Relaxed surfaces of W2SiBe3 (R-3m)

Miller indices refer to the conventional cell with roughly a = 4.5 Å, c = 11.3 Å. A slab's termination, or an adsorbate's site, needn't be the most stable one. Unless it was free, the lattice is the bulk crystal's, which may come from another functional.

A (0001) slab (12 Be, 4 Si and 8 W atoms), relaxed in r2SCAN with the first 8 atoms held:
24
Lattice="4.4835 0 0 -2.2418 3.8829 0 0 0 28.3887" pbc="T T F"
Si 0 0 11.618
W 2.242 1.294 12.106
Be 0 1.294 13.498
Be -1.121 3.236 13.498
Be 1.121 3.236 13.498
W 2.242 1.294 14.89
Si 0 2.589 15.378
W 0 0 15.866
W 0 0 7.629
Si 2.242 1.294 7.611
W 0 2.589 8.361
Be 1.119 0.646 9.742
Be 3.364 0.646 9.742
Be 2.242 2.59 9.742
W 0 2.589 11.175
Be 2.242 0.006 17.261
Be 1.126 1.939 17.261
Be 3.358 1.939 17.261
W 0 0 18.601
Si 2.242 1.294 19.169
W 0 2.589 19.666
Be 1.081 0.624 20.903
Be 3.402 0.624 20.903
Be 2.242 2.634 20.903

A (10-11) slab (12 Be, 4 Si and 8 W atoms), relaxed in r2SCAN with the first 8 atoms held:
24
Lattice="4.4835 0 0 -2.2418 3.9767 0 0 0 28.0432" pbc="T T F"
Be 2.242 2.62 11.495
W 0 1.304 11.948
Si 2.242 1.264 13.33
Be -1.121 3.252 13.33
Be 1.121 3.252 13.33
W 0 1.224 14.713
Be 0 3.884 15.166
W 2.242 2.568 15.619
W 2.242 2.651 7.514
Be 0 1.362 7.669
W 0 3.969 8.285
Si 0 0 9.637
Be 1.122 1.978 9.643
Be 3.361 1.978 9.643
W 0 3.927 11.073
Be 1.12 0.545 17.02
Be 3.363 0.545 17.02
Si 0 2.53 17.017
W 2.242 2.51 18.37
Be 0 1.154 18.86
W 0 3.832 19.323
Be 1.142 1.836 20.576
Be 3.341 1.836 20.576
Si 2.242 3.782 20.785

A (10-14) slab (15 Be, 5 Si and 10 W atoms), relaxed in r2SCAN with the first 8 atoms held:
30
Lattice="4.4835 0 0 0 6.3986 0 0 0 26.149" pbc="T T F"
Be 2.242 3.084 11.934
Si 0 6.283 11.934
W 2.242 0.645 13.089
W 0 2.266 13.06
Be 1.121 4.655 13.075
Be 3.363 4.655 13.075
Si 2.242 3.026 14.215
Be 0 6.226 14.215
Si 0 0.136 7.414
Be 1.079 4.789 8.498
Be 3.404 4.789 8.498
W 2.242 0.667 8.613
W 0 2.308 8.676
Si 2.242 3.134 9.442
Be 0 6.31 9.679
Be 1.12 1.505 10.791
Be 3.364 1.505 10.791
W 0 3.876 10.789
W 2.242 5.489 10.794
W 2.242 5.416 15.35
Be 1.115 1.411 15.351
Be 3.369 1.411 15.351
W 0 3.804 15.376
Si 0 6.159 16.515
Be 2.242 3.02 16.62
W 2.242 0.6 17.502
W 0 2.155 17.492
Be 1.123 4.598 17.702
Be 3.36 4.598 17.702
Be 0 0.012 18.675

A (11-20) slab (15 Be, 5 Si and 10 W atoms), relaxed in r2SCAN:
30
Lattice="4.5651 0 0 0.1616 6.3965 0 0 0 25.9488" pbc="T T F"
Be 3.52 4.567 7.543
Si 4.536 0.028 8.255
Be 2.434 6.334 8.502
W 3.527 2.429 8.592
W 1.244 4.05 8.583
Be 1.174 1.6 9.513
Be 3.57 4.853 9.64
W 3.438 0.799 10.697
Be 0.09 3.206 10.724
Si 2.374 3.207 10.73
W 1.277 5.622 10.719
Be 1.194 1.615 11.847
Be 3.538 4.813 11.859
Be 2.276 0.02 12.974
Si 4.552 0.033 12.974
W 3.511 2.448 12.974
W 1.213 4.003 12.974
Be 1.194 1.615 14.101
Be 3.538 4.813 14.09
Be 0.09 3.206 15.225
Si 2.374 3.207 15.219
W 1.277 5.622 15.23
W 3.438 0.799 15.252
Be 3.57 4.853 16.309
Be 1.174 1.6 16.436
W 3.527 2.429 17.357
W 1.244 4.05 17.366
Be 2.434 6.334 17.447
Si 4.536 0.028 17.694
Be 3.52 4.567 18.406
